Relaxed structures: P21 HfZrO4(001) [ferroelectric hafnia (100)] on Fm-3m YN(100)

1 cell of HfZrO4(001) on 2 of YN(100), with [010] along [001]; the film is strained by −3.0% and −3.4% in the plane and +2.6% along its normal. The learned potential PET-MAD placed the film on the substrate, for up to three pairs of terminations. DFT then relaxed up to 6 Å on each side of the interface, with the rest of the substrate held and the rest of the film rigid, and the same atoms of each slab alone.

The interface (8 Hf, 20 N, 32 O, 20 Y and 8 Zr atoms), relaxed in r2SCAN+rVV10:
88
Lattice="3.4554 3.4554 0 -3.4554 3.4554 0 0 0 60.48" pbc="T T F"
N -0.005 3.452 7.742
N 3.451 3.452 7.742
Y -1.728 5.181 7.705
Y 1.728 5.181 7.705
N 1.723 1.727 10.069
Y -3.452 3.456 10.086
Y 0.003 3.456 10.086
N 1.723 5.182 10.069
N 0 0 12.539
Y -1.728 1.728 12.539
Y 1.728 1.728 12.539
N 0 3.455 12.539
Y 0 0 14.983
N -1.728 1.728 14.983
N 1.728 1.728 14.983
Y 0 3.455 14.983
N 0 0 17.426
Y -1.728 1.728 17.426
Y 1.728 1.728 17.426
N 0 3.455 17.426
Y 0 0 19.869
N -1.728 1.728 19.869
N 1.728 1.728 19.869
Y 0 3.455 19.869
N 0 0 22.313
Y -1.728 1.728 22.313
Y 1.728 1.728 22.313
N 0 3.455 22.313
Y 0 0 24.756
N -1.728 1.728 24.756
N 1.728 1.728 24.756
Y 0 3.455 24.756
Y 1.716 1.726 27.164
N 0.01 3.474 27.205
Y 1.722 5.184 27.216
N -0.001 6.896 27.198
N -1.619 1.758 29.473
Y 3.42 3.449 29.666
Y -0.028 3.466 29.658
N -1.747 5.152 29.96
O -2.959 3.329 31.833
O 0.752 3.633 31.778
Hf 1.224 1.718 32.244
Hf 1.097 5.2 32.953
O -0.423 2.031 33.375
O -0.865 5.131 33.74
O -2.454 3.261 34.397
O 1.244 3.935 34.669
Zr -0.656 3.313 35.256
Zr 2.875 3.213 35.628
O 0.076 1.698 36.144
O -0.488 4.833 36.666
O -2.214 3.107 36.953
O 1.814 3.438 37.483
Hf 1.161 1.462 37.969
Hf 1.015 5.064 38.337
O -0.47 2.261 38.822
O -0.815 5.147 39.414
O -2.544 3.422 39.556
O 1.255 4.026 40.168
Zr -0.717 3.326 40.661
Zr 2.872 3.192 41.027
O 0.12 1.715 41.521
O -0.484 4.822 42.131
O -2.214 3.094 42.273
O 1.813 3.439 42.865
Hf 1.16 1.463 43.351
Hf 1.014 5.064 43.719
O -0.47 2.262 44.204
O -0.815 5.148 44.796
O -2.545 3.423 44.938
O 1.254 4.026 45.55
Zr -0.718 3.327 46.043
Zr 2.872 3.193 46.409
O 0.119 1.716 46.903
O -0.479 4.832 47.469
O -2.221 3.114 47.723
O 1.755 3.426 48.217
Hf 1.175 1.491 48.754
Hf 1.045 5.058 49.104
O -0.482 2.104 49.677
O -0.751 5.119 50.079
O -2.459 3.375 50.537
O 1.212 3.782 50.873
Zr -0.627 3.362 51.547
Zr 2.862 3.25 51.77
O -0.449 1.653 52.552
O -0.67 4.993 52.747

The strained slab of P21 HfZrO4(001) [ferroelectric hafnia (100)] alone (8 Hf, 32 O and 8 Zr atoms), relaxed in r2SCAN+rVV10:
48
Lattice="3.4554 3.4554 0 -3.4554 3.4554 0 0 0 34.56" pbc="T T F"
O -2.388 3.27 6.733
O 1.278 3.4 6.943
Hf 1.138 1.539 7.676
Hf 1.113 5.115 7.92
O -0.498 2.028 8.587
O -0.734 5.113 8.88
O -2.461 3.392 9.378
O 1.253 3.898 9.796
Zr -0.671 3.33 10.364
Zr 2.901 3.23 10.707
O 0.086 1.71 11.248
O -0.473 4.856 11.768
O -2.186 3.116 12.012
O 1.831 3.456 12.568
Hf 1.179 1.48 13.054
Hf 1.033 5.082 13.422
O -0.452 2.28 13.907
O -0.797 5.165 14.499
O -2.527 3.44 14.641
O 1.273 4.044 15.253
Zr -0.7 3.344 15.746
Zr 2.89 3.21 16.112
O 0.138 1.733 16.606
O -0.466 4.84 17.216
O -2.196 3.113 17.358
O 1.831 3.457 17.95
Hf 1.178 1.481 18.436
Hf 1.032 5.082 18.804
O -0.453 2.28 19.289
O -0.797 5.166 19.881
O -2.527 3.441 20.023
O 1.272 4.044 20.635
Zr -0.7 3.345 21.128
Zr 2.889 3.211 21.494
O 0.137 1.734 21.988
O -0.461 4.85 22.554
O -2.203 3.132 22.808
O 1.773 3.444 23.302
Hf 1.193 1.509 23.839
Hf 1.062 5.076 24.19
O -0.464 2.122 24.762
O -0.733 5.138 25.164
O -2.441 3.393 25.622
O 1.229 3.8 25.958
Zr -0.61 3.38 26.632
Zr 2.879 3.268 26.855
O -0.432 1.671 27.637
O -0.652 5.011 27.832

The interface (8 Hf, 20 N, 32 O, 20 Y and 8 Zr atoms), relaxed in r2SCAN+rVV10:
88
Lattice="3.4554 3.4554 0 -3.4554 3.4554 0 0 0 60.48" pbc="T T F"
N -0.005 3.452 7.792
N 3.451 3.452 7.792
Y -1.728 5.181 7.755
Y 1.728 5.181 7.755
N 1.723 1.727 10.119
Y -3.452 3.456 10.137
Y 0.003 3.456 10.137
N 1.723 5.182 10.119
N 0 0 12.59
Y -1.728 1.728 12.59
Y 1.728 1.728 12.59
N 0 3.455 12.59
Y 0 0 15.033
N -1.728 1.728 15.033
N 1.728 1.728 15.033
Y 0 3.455 15.033
N 0 0 17.476
Y -1.728 1.728 17.476
Y 1.728 1.728 17.476
N 0 3.455 17.476
Y 0 0 19.92
N -1.728 1.728 19.92
N 1.728 1.728 19.92
Y 0 3.455 19.92
N 0 0 22.363
Y -1.728 1.728 22.363
Y 1.728 1.728 22.363
N 0 3.455 22.363
Y 0 0 24.806
N -1.728 1.728 24.806
N 1.728 1.728 24.806
Y 0 3.455 24.806
Y -1.726 1.74 27.223
N -0.013 6.896 27.24
Y 1.73 1.734 27.262
N 0.016 3.458 27.255
N -1.772 5.082 29.544
Y -0.007 0.036 29.662
Y 0.007 3.481 29.729
N -1.672 1.739 29.932
O -0.157 6.158 31.718
O 0.092 3.013 31.946
Zr -1.774 2.189 32.306
Zr 1.73 2.226 32.912
O 2.19 4.178 33.498
O -1.78 3.77 33.715
O -0.061 5.53 34.261
O 0.569 2.384 34.697
Hf 0 0.427 35.21
Hf -0.105 4.025 35.6
O 1.83 4.635 36.112
O -1.941 4.094 36.608
O -0.22 5.835 36.872
O 0.118 2.973 37.438
Zr -1.855 2.274 37.931
Zr 1.735 2.14 38.297
O 2.438 4.118 38.791
O -1.622 3.77 39.402
O 0.103 5.498 39.543
O 0.675 2.387 40.135
Hf 0.023 0.411 40.621
Hf -0.123 4.012 40.989
O 1.847 4.665 41.474
O -1.953 4.096 42.067
O -0.228 5.826 42.208
O 0.117 2.974 42.82
Zr -1.856 2.275 43.313
Zr 1.734 2.141 43.679
O 2.437 4.119 44.173
O -1.623 3.771 44.784
O 0.103 5.498 44.925
O 0.674 2.388 45.517
Hf 0.022 0.411 46.004
Hf -0.124 4.013 46.371
O 1.847 4.666 46.856
O -1.943 4.1 47.412
O -0.207 5.82 47.656
O 0.1 2.91 48.173
Zr -1.833 2.282 48.719
Zr 1.725 2.16 49.06
O 2.269 4.086 49.64
O -1.672 3.826 50.051
O 0.047 5.561 50.538
O 0.428 2.333 50.842
Hf 0.044 0.492 51.505
Hf -0.071 3.977 51.746
O 1.785 4.112 52.495
O -1.794 3.9 52.696

The strained slab of P21 HfZrO4(001) [ferroelectric hafnia (100)] alone (8 Hf, 32 O and 8 Zr atoms), relaxed in r2SCAN+rVV10:
48
Lattice="3.4554 3.4554 0 -3.4554 3.4554 0 0 0 34.56" pbc="T T F"
O -0.047 5.644 6.736
O 0.073 2.428 6.934
Zr -1.786 2.254 7.701
Zr 1.782 2.226 7.925
O 2.197 4.064 8.608
O -1.674 3.848 8.929
O 0.081 5.555 9.4
O 0.526 2.374 9.805
Hf 0.018 0.443 10.369
Hf -0.09 4.026 10.725
O 1.845 4.614 11.257
O -1.923 4.094 11.75
O -0.204 5.835 12.009
O 0.133 2.973 12.574
Zr -1.84 2.274 13.067
Zr 1.75 2.14 13.434
O 2.453 4.118 13.928
O -1.606 3.77 14.538
O 0.119 5.497 14.68
O 0.691 2.387 15.272
Hf 0.038 0.41 15.758
Hf -0.108 4.012 16.125
O 1.862 4.665 16.611
O -1.938 4.096 17.203
O -0.212 5.826 17.344
O 0.132 2.974 17.956
Zr -1.841 2.274 18.449
Zr 1.749 2.14 18.816
O 2.452 4.119 19.31
O -1.607 3.77 19.92
O 0.118 5.498 20.062
O 0.69 2.387 20.654
Hf 0.037 0.411 21.14
Hf -0.109 4.013 21.508
O 1.862 4.666 21.993
O -1.928 4.1 22.549
O -0.192 5.82 22.793
O 0.116 2.91 23.31
Zr -1.818 2.281 23.855
Zr 1.74 2.159 24.196
O 2.285 4.085 24.777
O -1.657 3.826 25.188
O 0.062 5.561 25.675
O 0.443 2.333 25.979
Hf 0.059 0.492 26.642
Hf -0.055 3.977 26.883
O 1.801 4.112 27.631
O -1.779 3.9 27.833
